Relaxed structures from a DFT study of the etch step *IrO + *O → IrO2(g) (the Ir is an adatom, and takes O from the terrace) on Ir(111) with 3.9 O per nm² on its terrace

They can include metastable forms and reference structures, such as a clean host or a free molecule. Learned potentials proposed many of the starting structures, and made any amorphous part.

A slab (Ir65O5), relaxed in r2SCAN+rVV10 with the first 32 atoms held:
70
Lattice="10.8437 0 0 -5.4218 9.3909 0 0 0 22.5" pbc="T T F"
Ir 0 1.565 6
Ir 2.711 1.565 6
Ir 5.422 1.565 6
Ir 8.133 1.565 6
Ir -1.355 3.913 6
Ir 1.355 3.913 6
Ir 4.066 3.913 6
Ir 6.777 3.913 6
Ir -2.711 6.261 6
Ir 0 6.261 6
Ir 2.711 6.261 6
Ir 5.422 6.261 6
Ir -4.066 8.608 6
Ir -1.355 8.608 6
Ir 1.355 8.608 6
Ir 4.066 8.608 6
Ir 1.355 0.783 8.213
Ir 4.066 0.783 8.213
Ir 6.777 0.783 8.213
Ir 9.488 0.783 8.213
Ir 0 3.13 8.213
Ir 2.711 3.13 8.213
Ir 5.422 3.13 8.213
Ir 8.133 3.13 8.213
Ir -1.356 5.478 8.213
Ir 1.355 5.478 8.213
Ir 4.066 5.478 8.213
Ir 6.777 5.478 8.213
Ir -2.711 7.826 8.213
Ir 0 7.826 8.213
Ir 2.711 7.826 8.213
Ir 5.422 7.826 8.213
Ir -1.352 7.044 10.341
Ir -0.001 0.001 10.366
Ir 5.412 0 10.391
Ir 6.776 2.349 10.377
Ir 9.486 2.337 10.4
Ir 1.362 2.366 10.394
Ir 4.056 2.351 10.425
Ir -2.711 4.703 10.393
Ir 0.018 4.71 10.412
Ir 2.708 4.696 10.372
Ir 5.403 4.711 10.416
Ir 1.345 7.046 10.432
Ir 4.052 7.03 10.389
Ir -4.067 7.052 10.411
Ir -2.719 9.39 10.419
Ir 2.718 9.379 10.392
Ir -0.039 1.607 12.639
Ir 2.758 1.551 12.611
Ir 5.398 1.562 12.63
Ir 8.176 1.574 12.629
Ir -1.369 3.857 12.553
Ir 1.295 3.906 12.613
Ir 4.162 3.862 12.625
Ir 6.791 3.966 12.559
Ir -2.673 6.225 12.639
Ir 5.449 6.246 12.609
Ir -0.022 6.275 12.616
Ir 2.686 6.314 12.614
Ir -1.355 8.566 12.622
Ir 1.397 8.61 12.613
Ir 4.066 8.579 12.627
Ir -4.057 8.595 12.689
O 6.78 0.803 13.901
O 1.354 0.867 13.904
O 5.378 7.774 13.94
O -1.346 7.03 13.965
Ir 2.716 4.683 14.46
O 2.75 4.664 16.15

A slab (Ir65O5), relaxed in r2SCAN+rVV10 with the first 32 atoms held:
70
Lattice="10.8437 0 0 -5.4218 9.3909 0 0 0 22.5" pbc="T T F"
Ir 0 1.565 6
Ir 2.711 1.565 6
Ir 5.422 1.565 6
Ir 8.133 1.565 6
Ir -1.355 3.913 6
Ir 1.355 3.913 6
Ir 4.066 3.913 6
Ir 6.777 3.913 6
Ir -2.711 6.261 6
Ir 0 6.261 6
Ir 2.711 6.261 6
Ir 5.422 6.261 6
Ir -4.066 8.608 6
Ir -1.355 8.608 6
Ir 1.355 8.608 6
Ir 4.066 8.608 6
Ir 1.355 0.783 8.213
Ir 4.066 0.783 8.213
Ir 6.777 0.783 8.213
Ir 9.488 0.783 8.213
Ir 0 3.13 8.213
Ir 2.711 3.13 8.213
Ir 5.422 3.13 8.213
Ir 8.133 3.13 8.213
Ir -1.356 5.478 8.213
Ir 1.355 5.478 8.213
Ir 4.066 5.478 8.213
Ir 6.777 5.478 8.213
Ir -2.711 7.826 8.213
Ir 0 7.826 8.213
Ir 2.711 7.826 8.213
Ir 5.422 7.826 8.213
Ir 8.134 0.001 10.35
Ir 0.001 0.005 10.425
Ir 2.71 0.004 10.372
Ir 9.481 2.342 10.381
Ir 1.354 2.353 10.383
Ir 4.059 2.355 10.376
Ir 6.788 2.357 10.407
Ir -2.697 4.708 10.416
Ir 0.01 4.696 10.395
Ir 2.693 4.689 10.393
Ir 5.407 4.695 10.394
Ir -1.367 7.033 10.398
Ir 1.364 7.038 10.399
Ir 4.072 7.035 10.438
Ir 6.763 7.041 10.371
Ir -0.001 9.382 10.406
Ir 0.044 1.55 12.62
Ir 2.761 1.558 12.556
Ir 5.401 1.577 12.552
Ir 8.09 1.567 12.62
Ir 4.114 3.849 12.608
Ir -1.339 3.886 12.612
Ir 6.806 3.877 12.604
Ir 0.014 6.293 12.562
Ir 2.713 6.317 12.601
Ir 5.432 6.275 12.629
Ir -1.309 8.63 12.62
Ir 1.319 8.591 12.639
Ir 4.121 8.607 12.609
Ir -4.081 8.68 12.635
Ir 1.368 3.917 12.73
Ir -2.637 6.211 12.709
O -0.046 3.083 13.939
O 6.744 5.429 13.92
O -2.704 7.901 13.89
O 2.729 9.368 13.885
Ir 2.97 4.828 14.528
O 3.089 4.908 16.209

A slab (Ir65O5), relaxed in r2SCAN+rVV10 with the first 32 atoms held:
70
Lattice="10.8437 0 0 -5.4218 9.3909 0 0 0 22.5" pbc="T T F"
Ir 0 1.565 6
Ir 2.711 1.565 6
Ir 5.422 1.565 6
Ir 8.133 1.565 6
Ir -1.355 3.913 6
Ir 1.355 3.913 6
Ir 4.066 3.913 6
Ir 6.777 3.913 6
Ir -2.711 6.261 6
Ir 0 6.261 6
Ir 2.711 6.261 6
Ir 5.422 6.261 6
Ir -4.066 8.608 6
Ir -1.355 8.608 6
Ir 1.355 8.608 6
Ir 4.066 8.608 6
Ir 1.355 0.783 8.213
Ir 4.066 0.783 8.213
Ir 6.777 0.783 8.213
Ir 9.488 0.783 8.213
Ir 0 3.13 8.213
Ir 2.711 3.13 8.213
Ir 5.422 3.13 8.213
Ir 8.133 3.13 8.213
Ir -1.356 5.478 8.213
Ir 1.355 5.478 8.213
Ir 4.066 5.478 8.213
Ir 6.777 5.478 8.213
Ir -2.711 7.826 8.213
Ir 0 7.826 8.213
Ir 2.711 7.826 8.213
Ir 5.422 7.826 8.213
Ir 2.716 0.011 10.365
Ir 8.134 0 10.37
Ir 4.057 2.344 10.421
Ir 9.484 2.332 10.403
Ir 1.364 2.364 10.392
Ir 6.778 2.363 10.401
Ir -2.712 4.709 10.399
Ir 0.018 4.696 10.394
Ir 2.71 4.695 10.374
Ir 5.4 4.688 10.388
Ir -1.364 7.032 10.397
Ir 1.36 7.048 10.412
Ir 4.073 7.026 10.411
Ir 6.767 7.057 10.393
Ir -5.408 9.388 10.407
Ir -0.012 9.383 10.399
Ir -0.049 1.588 12.626
Ir 2.744 1.576 12.625
Ir 5.386 1.562 12.618
Ir 8.171 1.579 12.624
Ir -1.335 3.878 12.557
Ir 1.289 3.909 12.613
Ir 4.107 3.851 12.613
Ir 6.773 3.932 12.595
Ir 0.012 6.256 12.557
Ir 5.401 6.272 12.619
Ir 2.717 6.365 12.619
Ir -1.338 8.587 12.616
Ir 1.343 8.586 12.624
Ir 4.081 8.572 12.562
Ir -2.662 6.21 12.697
Ir -4.108 8.619 12.71
O 6.779 0.789 13.889
O 1.347 0.882 13.912
O 6.718 5.441 13.934
O -2.645 7.839 13.925
Ir 2.693 4.717 14.458
O 2.718 4.716 16.15

A slab (Ir64O3), relaxed in r2SCAN+rVV10 with the first 32 atoms held:
67
Lattice="10.8437 0 0 -5.4218 9.3909 0 0 0 22.5" pbc="T T F"
Ir 0 1.565 6
Ir 2.711 1.565 6
Ir 5.422 1.565 6
Ir 8.133 1.565 6
Ir -1.355 3.913 6
Ir 1.355 3.913 6
Ir 4.066 3.913 6
Ir 6.777 3.913 6
Ir -2.711 6.261 6
Ir 0 6.261 6
Ir 2.711 6.261 6
Ir 5.422 6.261 6
Ir -4.066 8.608 6
Ir -1.355 8.608 6
Ir 1.355 8.608 6
Ir 4.066 8.608 6
Ir 1.355 0.783 8.213
Ir 4.066 0.783 8.213
Ir 6.777 0.783 8.213
Ir 9.488 0.783 8.213
Ir 0 3.13 8.213
Ir 2.711 3.13 8.213
Ir 5.422 3.13 8.213
Ir 8.133 3.13 8.213
Ir -1.356 5.478 8.213
Ir 1.355 5.478 8.213
Ir 4.066 5.478 8.213
Ir 6.777 5.478 8.213
Ir -2.711 7.826 8.213
Ir 0 7.826 8.213
Ir 2.711 7.826 8.213
Ir 5.422 7.826 8.213
Ir 2.713 0.002 10.377
Ir 8.133 0.004 10.379
Ir 1.355 2.35 10.381
Ir 4.064 2.334 10.41
Ir 6.777 2.345 10.379
Ir 9.484 2.335 10.409
Ir -2.716 4.713 10.401
Ir 0.004 4.694 10.386
Ir 2.706 4.694 10.38
Ir 5.422 4.692 10.385
Ir -1.356 7.046 10.377
Ir 4.067 7.049 10.383
Ir -4.065 7.062 10.402
Ir 1.351 7.062 10.399
Ir -5.407 9.388 10.413
Ir -0.015 9.384 10.405
Ir -0.054 1.601 12.628
Ir 2.752 1.621 12.641
Ir 5.37 1.577 12.628
Ir 8.177 1.579 12.638
Ir -1.365 3.901 12.555
Ir 4.073 3.893 12.559
Ir 1.359 3.955 12.561
Ir 6.778 3.963 12.558
Ir -2.7 6.214 12.629
Ir 0.044 6.239 12.56
Ir 5.37 6.228 12.565
Ir 2.712 6.27 12.564
Ir -1.345 8.573 12.63
Ir 1.347 8.565 12.627
Ir 4.068 8.556 12.565
Ir -4.109 8.557 12.707
O 6.781 0.795 13.873
O 1.349 0.868 13.878
O -2.658 7.76 13.93

A slab (Ir64O3), relaxed in r2SCAN+rVV10 with the first 32 atoms held:
67
Lattice="10.8437 0 0 -5.4218 9.3909 0 0 0 22.5" pbc="T T F"
Ir 0 1.565 6
Ir 2.711 1.565 6
Ir 5.422 1.565 6
Ir 8.133 1.565 6
Ir -1.355 3.913 6
Ir 1.355 3.913 6
Ir 4.066 3.913 6
Ir 6.777 3.913 6
Ir -2.711 6.261 6
Ir 0 6.261 6
Ir 2.711 6.261 6
Ir 5.422 6.261 6
Ir -4.066 8.608 6
Ir -1.355 8.608 6
Ir 1.355 8.608 6
Ir 4.066 8.608 6
Ir 1.355 0.783 8.213
Ir 4.066 0.783 8.213
Ir 6.777 0.783 8.213
Ir 9.488 0.783 8.213
Ir 0 3.13 8.213
Ir 2.711 3.13 8.213
Ir 5.422 3.13 8.213
Ir 8.133 3.13 8.213
Ir -1.356 5.478 8.213
Ir 1.355 5.478 8.213
Ir 4.066 5.478 8.213
Ir 6.777 5.478 8.213
Ir -2.711 7.826 8.213
Ir 0 7.826 8.213
Ir 2.711 7.826 8.213
Ir 5.422 7.826 8.213
Ir 0 0.002 10.384
Ir 8.128 0.019 10.404
Ir 1.371 2.342 10.403
Ir 6.761 2.34 10.402
Ir -1.357 2.353 10.375
Ir 4.066 2.366 10.402
Ir -2.708 4.693 10.378
Ir -0.018 4.687 10.405
Ir 2.71 4.699 10.379
Ir 5.436 4.687 10.403
Ir 1.371 7.034 10.404
Ir 4.062 7.043 10.376
Ir 6.762 7.032 10.404
Ir -1.356 7.063 10.404
Ir -2.707 9.389 10.376
Ir -0.004 9.39 10.378
Ir 0.056 1.536 12.564
Ir 8.126 1.534 12.63
Ir 2.692 1.584 12.629
Ir 5.403 1.557 12.614
Ir -1.33 3.927 12.638
Ir 1.312 3.882 12.562
Ir 4.072 3.934 12.615
Ir 6.798 3.897 12.612
Ir -2.711 6.312 12.561
Ir 0.002 6.261 12.559
Ir 2.69 6.272 12.634
Ir 5.451 6.268 12.63
Ir -4.117 8.574 12.564
Ir -1.353 8.579 12.638
Ir 1.402 8.582 12.561
Ir 4.067 8.671 12.564
O 4.055 0.769 13.916
O 8.153 3.122 13.916
O 4.064 5.495 13.917

A slab (Ir64O3), relaxed in r2SCAN+rVV10 with the first 32 atoms held:
67
Lattice="10.8437 0 0 -5.4218 9.3909 0 0 0 22.5" pbc="T T F"
Ir 0 1.565 6
Ir 2.711 1.565 6
Ir 5.422 1.565 6
Ir 8.133 1.565 6
Ir -1.355 3.913 6
Ir 1.355 3.913 6
Ir 4.066 3.913 6
Ir 6.777 3.913 6
Ir -2.711 6.261 6
Ir 0 6.261 6
Ir 2.711 6.261 6
Ir 5.422 6.261 6
Ir -4.066 8.608 6
Ir -1.355 8.608 6
Ir 1.355 8.608 6
Ir 4.066 8.608 6
Ir 1.355 0.783 8.213
Ir 4.066 0.783 8.213
Ir 6.777 0.783 8.213
Ir 9.488 0.783 8.213
Ir 0 3.13 8.213
Ir 2.711 3.13 8.213
Ir 5.422 3.13 8.213
Ir 8.133 3.13 8.213
Ir -1.356 5.478 8.213
Ir 1.355 5.478 8.213
Ir 4.066 5.478 8.213
Ir 6.777 5.478 8.213
Ir -2.711 7.826 8.213
Ir 0 7.826 8.213
Ir 2.711 7.826 8.213
Ir 5.422 7.826 8.213
Ir 0 0.001 10.379
Ir 2.707 0 10.385
Ir 5.422 0.018 10.406
Ir -1.354 2.348 10.382
Ir 6.79 2.34 10.4
Ir 1.342 2.357 10.415
Ir 4.065 2.352 10.378
Ir -0.001 4.697 10.38
Ir 2.725 4.688 10.407
Ir 5.417 4.694 10.378
Ir 8.117 4.686 10.405
Ir -4.069 7.047 10.384
Ir -1.338 7.033 10.398
Ir 1.353 7.044 10.38
Ir 4.052 7.05 10.415
Ir 2.712 9.389 10.382
Ir 2.664 1.542 12.559
Ir 5.429 1.534 12.629
Ir 0.036 1.592 12.643
Ir 8.156 1.551 12.622
Ir -1.397 3.934 12.564
Ir 1.358 3.868 12.63
Ir 4.093 3.898 12.617
Ir 6.808 3.923 12.629
Ir -2.708 6.255 12.559
Ir -0.023 6.273 12.63
Ir 2.751 6.282 12.63
Ir 5.42 6.313 12.558
Ir -4.017 8.58 12.566
Ir -1.35 8.609 12.559
Ir 1.316 8.634 12.564
Ir 4.061 8.563 12.643
O 9.521 0.764 13.905
O 5.437 3.121 13.916
O 1.366 5.471 13.887

A slab (Ir65O5), relaxed in r2SCAN+rVV10 with the first 32 atoms held:
70
Lattice="10.8437 0 0 -5.4218 9.3909 0 0 0 22.5" pbc="T T F"
Ir 0 1.565 6
Ir 2.711 1.565 6
Ir 5.422 1.565 6
Ir 8.133 1.565 6
Ir -1.355 3.913 6
Ir 1.355 3.913 6
Ir 4.066 3.913 6
Ir 6.777 3.913 6
Ir -2.711 6.261 6
Ir 0 6.261 6
Ir 2.711 6.261 6
Ir 5.422 6.261 6
Ir -4.066 8.608 6
Ir -1.355 8.608 6
Ir 1.355 8.608 6
Ir 4.066 8.608 6
Ir 1.355 0.783 8.213
Ir 4.066 0.783 8.213
Ir 6.777 0.783 8.213
Ir 9.488 0.783 8.213
Ir 0 3.13 8.213
Ir 2.711 3.13 8.213
Ir 5.422 3.13 8.213
Ir 8.133 3.13 8.213
Ir -1.356 5.478 8.213
Ir 1.355 5.478 8.213
Ir 4.066 5.478 8.213
Ir 6.777 5.478 8.213
Ir -2.711 7.826 8.213
Ir 0 7.826 8.213
Ir 2.711 7.826 8.213
Ir 5.422 7.826 8.213
Ir 2.709 -0.001 10.414
Ir 8.13 0.002 10.404
Ir 6.776 2.346 10.377
Ir 9.488 2.345 10.378
Ir 1.352 2.353 10.389
Ir 4.069 2.352 10.391
Ir -0.001 4.701 10.416
Ir 2.711 4.702 10.393
Ir 5.417 4.7 10.415
Ir 8.132 4.695 10.379
Ir -1.356 7.04 10.372
Ir 1.368 7.035 10.408
Ir 4.052 7.036 10.407
Ir 6.775 7.039 10.374
Ir 0.001 9.389 10.378
Ir 5.417 9.389 10.38
Ir 2.711 1.534 12.559
Ir 8.133 1.503 12.642
Ir 0.028 1.568 12.563
Ir 5.398 1.567 12.563
Ir -1.322 3.939 12.637
Ir 1.274 3.884 12.61
Ir 4.149 3.884 12.609
Ir 6.746 3.937 12.633
Ir -0.032 6.225 12.62
Ir 5.458 6.221 12.62
Ir -2.709 6.258 12.564
Ir 2.713 6.26 12.645
Ir -4.018 8.624 12.636
Ir -1.399 8.621 12.633
Ir 1.402 8.648 12.637
Ir 4.022 8.648 12.634
O 8.133 3.122 13.863
O 0.012 7.833 13.866
O 5.415 7.83 13.862
Ir 2.711 4.176 14.637
O 2.71 6.013 14.633
O 2.712 2.999 15.858

A slab (Ir65O5), relaxed in r2SCAN+rVV10 with the first 32 atoms held:
70
Lattice="10.8437 0 0 -5.4218 9.3909 0 0 0 22.5" pbc="T T F"
Ir 0 1.565 6
Ir 2.711 1.565 6
Ir 5.422 1.565 6
Ir 8.133 1.565 6
Ir -1.355 3.913 6
Ir 1.355 3.913 6
Ir 4.066 3.913 6
Ir 6.777 3.913 6
Ir -2.711 6.261 6
Ir 0 6.261 6
Ir 2.711 6.261 6
Ir 5.422 6.261 6
Ir -4.066 8.608 6
Ir -1.355 8.608 6
Ir 1.355 8.608 6
Ir 4.066 8.608 6
Ir 1.355 0.783 8.213
Ir 4.066 0.783 8.213
Ir 6.777 0.783 8.213
Ir 9.488 0.783 8.213
Ir 0 3.13 8.213
Ir 2.711 3.13 8.213
Ir 5.422 3.13 8.213
Ir 8.133 3.13 8.213
Ir -1.356 5.478 8.213
Ir 1.355 5.478 8.213
Ir 4.066 5.478 8.213
Ir 6.777 5.478 8.213
Ir -2.711 7.826 8.213
Ir 0 7.826 8.213
Ir 2.711 7.826 8.213
Ir 5.422 7.826 8.213
Ir -0.004 0.013 10.395
Ir 1.37 2.349 10.398
Ir 4.068 2.347 10.376
Ir 9.485 2.346 10.373
Ir 6.763 2.358 10.409
Ir -2.697 4.686 10.402
Ir -0.002 4.701 10.382
Ir 2.692 4.691 10.41
Ir 5.418 4.697 10.375
Ir -1.357 7.045 10.422
Ir 1.352 7.046 10.397
Ir 4.066 7.03 10.409
Ir 6.776 7.04 10.377
Ir -2.707 9.384 10.372
Ir 0.01 9.383 10.4
Ir 2.691 9.382 10.409
Ir 4.099 8.62 12.547
Ir 0.005 1.527 12.624
Ir 2.738 1.547 12.619
Ir 5.453 1.606 12.637
Ir 8.094 1.568 12.553
Ir -1.335 3.886 12.616
Ir 1.384 3.878 12.618
Ir 4.034 3.921 12.565
Ir 6.778 3.872 12.63
Ir 2.78 6.237 12.615
Ir -2.682 6.277 12.63
Ir -0.06 6.27 12.614
Ir 5.403 6.272 12.631
Ir -4.105 8.633 12.56
Ir -1.394 8.572 12.624
Ir 1.393 8.632 12.651
O 4.093 0.761 13.902
O 0.005 3.092 13.919
O 6.785 5.478 13.888
Ir 1.357 6.589 14.664
O 1.308 8.415 14.652
O 1.38 5.424 15.892

A slab (Ir65O5), relaxed in r2SCAN+rVV10 with the first 32 atoms held:
70
Lattice="10.8437 0 0 -5.4218 9.3909 0 0 0 22.5" pbc="T T F"
Ir 0 1.565 6
Ir 2.711 1.565 6
Ir 5.422 1.565 6
Ir 8.133 1.565 6
Ir -1.355 3.913 6
Ir 1.355 3.913 6
Ir 4.066 3.913 6
Ir 6.777 3.913 6
Ir -2.711 6.261 6
Ir 0 6.261 6
Ir 2.711 6.261 6
Ir 5.422 6.261 6
Ir -4.066 8.608 6
Ir -1.355 8.608 6
Ir 1.355 8.608 6
Ir 4.066 8.608 6
Ir 1.355 0.783 8.213
Ir 4.066 0.783 8.213
Ir 6.777 0.783 8.213
Ir 9.488 0.783 8.213
Ir 0 3.13 8.213
Ir 2.711 3.13 8.213
Ir 5.422 3.13 8.213
Ir 8.133 3.13 8.213
Ir -1.356 5.478 8.213
Ir 1.355 5.478 8.213
Ir 4.066 5.478 8.213
Ir 6.777 5.478 8.213
Ir -2.711 7.826 8.213
Ir 0 7.826 8.213
Ir 2.711 7.826 8.213
Ir 5.422 7.826 8.213
Ir 6.775 7.039 10.343
Ir 8.119 0.008 10.402
Ir 9.488 2.346 10.375
Ir 1.353 2.353 10.388
Ir 4.064 2.353 10.394
Ir 6.777 2.354 10.368
Ir -2.711 4.702 10.392
Ir -0.001 4.7 10.421
Ir 2.708 4.698 10.393
Ir 5.42 4.698 10.427
Ir -1.36 7.037 10.385
Ir 1.37 7.034 10.404
Ir 4.057 7.026 10.428
Ir -5.418 9.383 10.394
Ir -2.708 9.387 10.422
Ir -0.004 9.388 10.369
Ir 0.029 1.528 12.563
Ir 2.708 1.542 12.566
Ir 8.127 1.522 12.639
Ir 5.391 1.572 12.565
Ir -1.339 3.938 12.632
Ir 1.265 3.875 12.613
Ir 4.144 3.886 12.614
Ir 6.762 3.882 12.619
Ir -0.038 6.232 12.616
Ir -2.736 6.28 12.619
Ir 5.441 6.269 12.605
Ir -4.069 8.628 12.646
Ir -1.333 8.633 12.615
Ir 1.384 8.644 12.632
Ir 4.032 8.648 12.552
Ir 2.738 6.276 12.651
O 8.148 3.119 13.895
O -4.079 7.064 13.938
O 0.024 7.817 13.898
Ir 2.695 4.172 14.635
O 2.679 6.007 14.64
O 2.701 2.996 15.857
